Relaxed structures from a DFT study of the etch step *Co + *Cl → CoCl(g) (the Co is an adatom, and takes Cl from the terrace) on Co(0001) with 1.2 Cl per nm² on its terrace

They can include metastable forms and reference structures, such as a clean host or a free molecule. Learned potentials proposed many of the starting structures, and made any amorphous part.

A slab (1 Cl and 65 Co atoms, net moment 117.6 μB), relaxed in r2SCAN+rVV10 with the first 32 atoms held:
66
Lattice="9.8533 0 0 -4.9267 8.5332 0 0 0 20" pbc="T T F"
Co 0 1.422 6
Co 2.463 1.422 6
Co 4.927 1.422 6
Co 7.39 1.422 6
Co -1.232 3.555 6
Co 1.232 3.555 6
Co 3.695 3.555 6
Co 6.158 3.555 6
Co -2.463 5.689 6
Co 0 5.689 6
Co 2.463 5.689 6
Co 4.927 5.689 6
Co -3.695 7.822 6
Co -1.232 7.822 6
Co 1.232 7.822 6
Co 3.695 7.822 6
Co 1.232 0.711 8.001
Co 3.695 0.711 8.001
Co 6.158 0.711 8.001
Co 8.622 0.711 8.001
Co 0 2.844 8.001
Co 2.463 2.844 8.001
Co 4.927 2.844 8.001
Co 7.39 2.844 8.001
Co -1.232 4.978 8.001
Co 1.232 4.978 8.001
Co 3.695 4.978 8.001
Co 6.158 4.978 8.001
Co -2.463 7.111 8.001
Co 0 7.111 8.001
Co 2.463 7.111 8.001
Co 4.927 7.111 8.001
Co 1.232 3.55 10.045
Co 6.156 3.557 10.049
Co 3.7 7.825 10.044
Co 0.001 1.422 10.054
Co 2.469 1.419 10.081
Co 4.917 1.417 10.066
Co 7.387 1.42 10.056
Co -1.231 3.559 10.056
Co 3.687 3.555 10.054
Co -2.464 5.7 10.066
Co -0.01 5.71 10.069
Co 2.461 5.69 10.07
Co 4.923 5.696 10.054
Co -3.689 7.819 10.081
Co -1.235 7.824 10.122
Co 1.209 7.821 10.069
Co 1.208 0.726 11.975
Co 6.179 0.733 11.971
Co 8.623 0.713 11.98
Co -0.001 2.843 11.98
Co 4.932 2.846 11.97
Co 7.382 2.849 11.977
Co 2.462 2.871 12.002
Co -1.24 4.949 11.971
Co 1.196 4.947 11.992
Co 3.728 4.959 12.009
Co 6.16 4.973 11.97
Co 4.904 7.098 12.002
Co 2.473 7.157 11.992
Co 3.696 0.758 12.059
Co -2.503 7.087 12.059
Co 0.068 7.072 12.12
Co 2.436 5.705 13.714
Cl -1.279 7.85 13.897

A slab (1 Cl and 65 Co atoms, net moment 117.5 μB), relaxed in r2SCAN+rVV10 with the first 32 atoms held:
66
Lattice="9.8533 0 0 -4.9267 8.5332 0 0 0 20" pbc="T T F"
Co 0 1.422 6
Co 2.463 1.422 6
Co 4.927 1.422 6
Co 7.39 1.422 6
Co -1.232 3.555 6
Co 1.232 3.555 6
Co 3.695 3.555 6
Co 6.158 3.555 6
Co -2.463 5.689 6
Co 0 5.689 6
Co 2.463 5.689 6
Co 4.927 5.689 6
Co -3.695 7.822 6
Co -1.232 7.822 6
Co 1.232 7.822 6
Co 3.695 7.822 6
Co 1.232 0.711 8.001
Co 3.695 0.711 8.001
Co 6.158 0.711 8.001
Co 8.622 0.711 8.001
Co 0 2.844 8.001
Co 2.463 2.844 8.001
Co 4.927 2.844 8.001
Co 7.39 2.844 8.001
Co -1.232 4.978 8.001
Co 1.232 4.978 8.001
Co 3.695 4.978 8.001
Co 6.158 4.978 8.001
Co -2.463 7.111 8.001
Co 0 7.111 8.001
Co 2.463 7.111 8.001
Co 4.927 7.111 8.001
Co 1.228 3.563 10.04
Co 6.155 3.564 10.04
Co -0.009 1.42 10.066
Co 2.462 1.419 10.053
Co 4.92 1.418 10.053
Co 7.393 1.42 10.065
Co -1.235 3.562 10.052
Co 3.691 3.559 10.076
Co -2.466 5.691 10.067
Co -0.004 5.691 10.066
Co 2.458 5.699 10.072
Co 4.924 5.699 10.071
Co -3.709 7.819 10.067
Co -1.235 7.831 10.063
Co 1.24 7.819 10.067
Co 3.692 7.821 10.11
Co 1.245 0.719 11.966
Co 3.691 0.735 12.021
Co 6.14 0.719 11.964
Co 2.406 2.832 12.001
Co 4.979 2.831 11.999
Co -0.009 2.85 11.967
Co 7.394 2.851 11.965
Co -1.234 4.982 11.984
Co 1.242 4.968 11.998
Co 3.692 4.989 12.009
Co 6.142 4.967 11.998
Co -2.461 7.115 11.977
Co -0.008 7.116 11.976
Co 8.619 0.76 12.051
Co 2.423 7.1 12.063
Co 4.963 7.098 12.062
Co 3.696 3.475 13.725
Cl 3.694 7.858 13.889

A slab (1 Cl and 65 Co atoms, net moment 117.4 μB), relaxed in r2SCAN+rVV10 with the first 32 atoms held:
66
Lattice="9.8533 0 0 -4.9267 8.5332 0 0 0 20" pbc="T T F"
Co 0 1.422 6
Co 2.463 1.422 6
Co 4.927 1.422 6
Co 7.39 1.422 6
Co -1.232 3.555 6
Co 1.232 3.555 6
Co 3.695 3.555 6
Co 6.158 3.555 6
Co -2.463 5.689 6
Co 0 5.689 6
Co 2.463 5.689 6
Co 4.927 5.689 6
Co -3.695 7.822 6
Co -1.232 7.822 6
Co 1.232 7.822 6
Co 3.695 7.822 6
Co 1.232 0.711 8.001
Co 3.695 0.711 8.001
Co 6.158 0.711 8.001
Co 8.622 0.711 8.001
Co 0 2.844 8.001
Co 2.463 2.844 8.001
Co 4.927 2.844 8.001
Co 7.39 2.844 8.001
Co -1.232 4.978 8.001
Co 1.232 4.978 8.001
Co 3.695 4.978 8.001
Co 6.158 4.978 8.001
Co -2.463 7.111 8.001
Co 0 7.111 8.001
Co 2.463 7.111 8.001
Co 4.927 7.111 8.001
Co -1.242 3.564 10.043
Co 3.697 3.564 10.048
Co 2.465 5.69 10.048
Co -1.24 7.829 10.049
Co 0.003 1.417 10.103
Co 2.441 1.414 10.051
Co 4.919 1.43 10.053
Co 7.399 1.42 10.061
Co 1.229 3.56 10.063
Co 6.15 3.556 10.05
Co -2.472 5.69 10.062
Co -0.014 5.692 10.056
Co 4.918 5.704 10.073
Co -3.703 7.83 10.114
Co 1.226 7.825 10.05
Co 3.694 7.83 10.093
Co 3.688 0.712 11.97
Co 6.154 0.717 11.968
Co 2.5 2.815 11.985
Co 4.928 2.842 11.981
Co 7.381 2.84 11.969
Co -0.051 2.872 11.986
Co -1.22 4.972 12.008
Co 1.229 5.023 12.005
Co 3.67 4.96 12.003
Co 6.148 4.975 11.974
Co -2.431 7.092 11.978
Co -0.008 7.126 11.976
Co 2.428 7.101 11.966
Co 1.231 0.743 12.136
Co 8.603 0.714 12.068
Co 4.924 7.093 12.057
Co 1.26 3.556 13.714
Cl 4.867 8.448 13.938

A slab (1 Cl and 65 Co atoms, net moment 117.6 μB), relaxed in r2SCAN+rVV10 with the first 32 atoms held:
66
Lattice="9.8533 0 0 -4.9267 8.5332 0 0 0 22.5" pbc="T T F"
Co 0 1.422 6
Co 2.463 1.422 6
Co 4.927 1.422 6
Co 7.39 1.422 6
Co -1.232 3.555 6
Co 1.232 3.555 6
Co 3.695 3.555 6
Co 6.158 3.555 6
Co -2.463 5.689 6
Co 0 5.689 6
Co 2.463 5.689 6
Co 4.927 5.689 6
Co -3.695 7.822 6
Co -1.232 7.822 6
Co 1.232 7.822 6
Co 3.695 7.822 6
Co 1.232 0.711 8.001
Co 3.695 0.711 8.001
Co 6.158 0.711 8.001
Co 8.622 0.711 8.001
Co 0 2.844 8.001
Co 2.463 2.844 8.001
Co 4.927 2.844 8.001
Co 7.39 2.844 8.001
Co -1.232 4.978 8.001
Co 1.232 4.978 8.001
Co 3.695 4.978 8.001
Co 6.158 4.978 8.001
Co -2.463 7.111 8.001
Co 0 7.111 8.001
Co 2.463 7.111 8.001
Co 4.927 7.111 8.001
Co 1.23 3.55 10.044
Co 6.155 3.557 10.049
Co 3.699 7.826 10.044
Co 0 1.422 10.054
Co 2.468 1.419 10.081
Co 4.916 1.418 10.065
Co 7.386 1.421 10.056
Co -1.232 3.559 10.056
Co 3.686 3.556 10.055
Co -2.465 5.7 10.066
Co -0.012 5.71 10.069
Co 2.46 5.691 10.071
Co 4.921 5.696 10.055
Co -3.69 7.819 10.081
Co -1.236 7.824 10.122
Co 1.207 7.821 10.069
Co 1.206 0.726 11.974
Co 6.178 0.734 11.97
Co 8.622 0.714 11.979
Co -0.002 2.843 11.98
Co 4.931 2.846 11.97
Co 7.381 2.849 11.977
Co 2.462 2.871 12.002
Co -1.241 4.95 11.97
Co 1.195 4.946 11.991
Co 3.725 4.96 12.011
Co 6.158 4.973 11.97
Co 4.903 7.099 12.002
Co 2.473 7.159 11.99
Co 3.695 0.758 12.059
Co -2.504 7.087 12.059
Co 0.069 7.071 12.121
Co 2.428 5.711 13.714
Cl -1.281 7.85 13.899

A molecule (1 Cl and 1 Co atoms, net moment 2 μB), relaxed in r2SCAN+rVV10:
2
pbc="F F F"
Co 0.141 -0.744 0.692
Cl -0.141 0.744 -0.692

A slab (1 Cl and 65 Co atoms, net moment 117.2 μB), relaxed in r2SCAN+rVV10 with the first 32 atoms held:
66
Lattice="9.8533 0 0 -4.9267 8.5332 0 0 0 22.5" pbc="T T F"
Co 0 1.422 6
Co 2.463 1.422 6
Co 4.927 1.422 6
Co 7.39 1.422 6
Co -1.232 3.555 6
Co 1.232 3.555 6
Co 3.695 3.555 6
Co 6.158 3.555 6
Co -2.463 5.689 6
Co 0 5.689 6
Co 2.463 5.689 6
Co 4.927 5.689 6
Co -3.695 7.822 6
Co -1.232 7.822 6
Co 1.232 7.822 6
Co 3.695 7.822 6
Co 1.232 0.711 8.001
Co 3.695 0.711 8.001
Co 6.158 0.711 8.001
Co 8.622 0.711 8.001
Co 0 2.844 8.001
Co 2.463 2.844 8.001
Co 4.927 2.844 8.001
Co 7.39 2.844 8.001
Co -1.232 4.978 8.001
Co 1.232 4.978 8.001
Co 3.695 4.978 8.001
Co 6.158 4.978 8.001
Co -2.463 7.111 8.001
Co 0 7.111 8.001
Co 2.463 7.111 8.001
Co 4.927 7.111 8.001
Co 0 1.426 10.063
Co 2.464 1.417 10.056
Co 4.92 1.417 10.056
Co 7.384 1.426 10.063
Co -1.235 3.559 10.061
Co 1.224 3.564 10.056
Co 3.692 3.557 10.084
Co 6.16 3.564 10.056
Co -2.467 5.691 10.072
Co -0.003 5.691 10.072
Co 2.453 5.691 10.056
Co 4.931 5.691 10.056
Co -3.697 7.823 10.06
Co -1.235 7.824 10.072
Co 1.228 7.823 10.061
Co 3.692 7.821 10.063
Co 1.224 0.706 11.984
Co 3.692 0.738 12.01
Co 6.161 0.707 11.984
Co 8.62 0.712 11.982
Co -0.009 2.844 11.984
Co 2.428 2.827 12.005
Co 4.959 2.826 12.004
Co 7.396 2.844 11.984
Co -1.234 4.98 11.987
Co 1.251 4.967 12.008
Co 3.692 5.016 12.006
Co 6.134 4.967 12.01
Co -2.465 7.112 11.988
Co -0.004 7.112 11.988
Co 2.459 7.119 11.984
Co 4.927 7.12 11.984
Co 3.694 3.553 13.775
Cl 3.687 3.555 15.867

A slab (1 Cl and 65 Co atoms, net moment 117.4 μB), relaxed in r2SCAN+rVV10 with the first 32 atoms held:
66
Lattice="9.8533 0 0 -4.9267 8.5332 0 0 0 22.5" pbc="T T F"
Co 0 1.422 6
Co 2.463 1.422 6
Co 4.927 1.422 6
Co 7.39 1.422 6
Co -1.232 3.555 6
Co 1.232 3.555 6
Co 3.695 3.555 6
Co 6.158 3.555 6
Co -2.463 5.689 6
Co 0 5.689 6
Co 2.463 5.689 6
Co 4.927 5.689 6
Co -3.695 7.822 6
Co -1.232 7.822 6
Co 1.232 7.822 6
Co 3.695 7.822 6
Co 1.232 0.711 8.001
Co 3.695 0.711 8.001
Co 6.158 0.711 8.001
Co 8.622 0.711 8.001
Co 0 2.844 8.001
Co 2.463 2.844 8.001
Co 4.927 2.844 8.001
Co 7.39 2.844 8.001
Co -1.232 4.978 8.001
Co 1.232 4.978 8.001
Co 3.695 4.978 8.001
Co 6.158 4.978 8.001
Co -2.463 7.111 8.001
Co 0 7.111 8.001
Co 2.463 7.111 8.001
Co 4.927 7.111 8.001
Co 2.46 1.397 10.016
Co 3.705 3.55 10.048
Co 4.946 5.704 10.016
Co 0.001 1.426 10.057
Co 4.918 1.437 10.085
Co 7.382 1.427 10.061
Co -1.244 3.552 10.059
Co 1.219 3.589 10.069
Co 6.142 3.556 10.085
Co -2.455 5.684 10.063
Co 0.018 5.679 10.12
Co 2.428 5.683 10.07
Co -3.689 7.819 10.064
Co -1.223 7.817 10.063
Co 1.228 7.835 10.059
Co 3.692 7.82 10.057
Co 2.43 2.768 11.91
Co 3.746 5.045 11.91
Co 1.22 0.699 11.98
Co 3.696 0.722 11.997
Co 6.148 0.724 11.989
Co 8.612 0.717 11.979
Co -0.013 2.838 11.979
Co 7.375 2.847 11.989
Co -1.237 4.969 11.993
Co 6.15 4.971 11.997
Co -2.454 7.106 11.985
Co 0.005 7.12 11.993
Co 2.463 7.125 11.979
Co 4.931 7.128 11.98
Co 4.888 2.867 12.112
Co 1.268 4.957 12.269
Co 3.146 3.872 13.714
Cl 1.422 4.874 14.682
